Relaxed structures from a DFT study of rutile TiO2 with 2 Al for Ti and 1 O vacancy in 8 formula units; lowest arrangement found, (101) film strained 50% of the way to the lattice of RuO2

They can include metastable forms, forms that only their symmetry keeps from distorting, and reference structures, such as a clean host or a free molecule. Many lattices were held, and may come from another functional. Learned potentials proposed many of the starting structures, and made any amorphous part.

A crystal, started in the rutile structure (2 Al, 15 O and 6 Ti atoms), relaxed in PBEsol while clamped as a (101) film:
23
Lattice="4.6353 4.5797 -0.0377 4.4851 -4.4348 -0.0692 -4.6872 -0.0881 -5.8503" pbc="T T T"
O -1.56 -1.414 -5.869
O 2.996 -1.344 -5.869
Ti 4.361 -0.014 -5.917
O 1.211 -3.144 -5.79
Ti -0.249 -0.132 -5.836
Al 2.118 2.181 -4.68
O 3.574 0.988 -4.49
O 0.89 3.6 -4.452
Al 2.158 -2.219 -4.363
O 0.783 -0.88 -4.365
O -0.959 0.87 -4.334
O 1.275 -3.136 -2.997
O 3.089 -1.305 -3.008
Ti 4.419 -0.001 -3.012
Ti 0.269 0.319 -2.975
O 1.571 1.595 -3.016
O 3.623 -3.567 -1.587
Ti 2.086 -2.348 -1.577
O 0.841 -0.83 -1.543
O 5.423 -0.823 -1.548
O 3.641 0.98 -1.519
Ti 2.198 2.199 -1.201
O 5.934 1.416 -0.138

A crystal, started in the rutile structure (2 Al, 15 O and 6 Ti atoms), relaxed in r2SCAN+rVV10 while clamped as a (101) film:
23
Lattice="4.6168 4.5654 -0.0397 4.4823 -4.4346 -0.0736 -4.671 -0.0841 -5.8565" pbc="T T T"
O -1.552 -1.415 -5.88
O 2.996 -1.351 -5.866
Ti 4.357 -0.022 -5.927
O 1.222 -3.141 -5.806
Ti -0.238 -0.13 -5.847
Al 2.116 2.175 -4.686
O 3.566 0.985 -4.498
O 0.894 3.59 -4.456
Al 2.158 -2.224 -4.372
O 0.783 -0.89 -4.372
O -0.964 0.863 -4.341
O 1.28 -3.133 -3.007
O 3.084 -1.313 -3.019
Ti 4.419 -0.002 -3.026
Ti 0.263 0.309 -2.984
O 1.564 1.585 -3.027
O 3.616 -3.574 -1.592
Ti 2.092 -2.342 -1.58
O 5.418 -0.829 -1.554
O 0.834 -0.838 -1.543
O 3.635 0.977 -1.525
Ti 2.196 2.198 -1.209
O 5.919 1.407 -0.13

A crystal, started in the rutile structure (2 Al, 15 O and 6 Ti atoms), relaxed in LDA while clamped as a (101) film:
23
Lattice="4.5849 4.5314 -0.0437 4.453 -4.4029 -0.0721 -4.6415 -0.0798 -5.803" pbc="T T T"
Ti 4.327 -0.018 -5.883
O -1.545 -1.402 -5.839
O 2.973 -1.338 -5.822
Ti -0.231 -0.118 -5.801
O 1.204 -3.126 -5.745
Al 2.1 2.161 -4.648
O 3.541 0.978 -4.46
O 0.881 3.564 -4.418
Al 2.142 -2.206 -4.332
O 0.777 -0.88 -4.335
O -0.956 0.862 -4.302
O 1.266 -3.115 -2.974
O 3.063 -1.299 -2.984
Ti 4.397 0.006 -3
Ti 0.262 0.309 -2.955
O 1.556 1.577 -2.995
O 3.594 -3.544 -1.577
Ti 2.089 -2.314 -1.564
O 0.83 -0.83 -1.53
O 5.378 -0.826 -1.541
O 3.607 0.968 -1.511
Ti 2.173 2.174 -1.197
O 5.872 1.387 -0.142
